Relaxed crystal structures

CaGdAl4 (F-43m), relaxed in r2SCAN:
{"group": "F-43m", "cell": {"a": 7.927}, "sites": [["Ca", "4a", 0, 0, 0], ["Gd", "4c", 0.25, 0.25, 0.25], ["Al", "16e", 0.6247, 0.6247, 0.6247]]}

CaGdPt4 (F-43m), relaxed in r2SCAN:
{"group": "F-43m", "cell": {"a": 7.661}, "sites": [["Ca", "4a", 0, 0, 0], ["Gd", "4c", 0.25, 0.25, 0.25], ["Pt", "16e", 0.6252, 0.6252, 0.6252]]}

LaGdAl4 (F-43m), relaxed in r2SCAN:
{"group": "F-43m", "cell": {"a": 8.019}, "sites": [["La", "4a", 0, 0, 0], ["Gd", "4c", 0.25, 0.25, 0.25], ["Al", "16e", 0.6249, 0.6249, 0.6249]]}

GdPdCu4 (F-43m), relaxed in r2SCAN:
{"group": "F-43m", "cell": {"a": 7.038}, "sites": [["Gd", "4a", 0, 0, 0], ["Pd", "4c", 0.25, 0.25, 0.25], ["Cu", "16e", 0.6238, 0.6238, 0.6238]]}

GdCu4Hg (F-43m), relaxed in r2SCAN:
{"group": "F-43m", "cell": {"a": 7.179}, "sites": [["Gd", "4a", 0, 0, 0], ["Cu", "16e", 0.6241, 0.6241, 0.6241], ["Hg", "4c", 0.25, 0.25, 0.25]]}
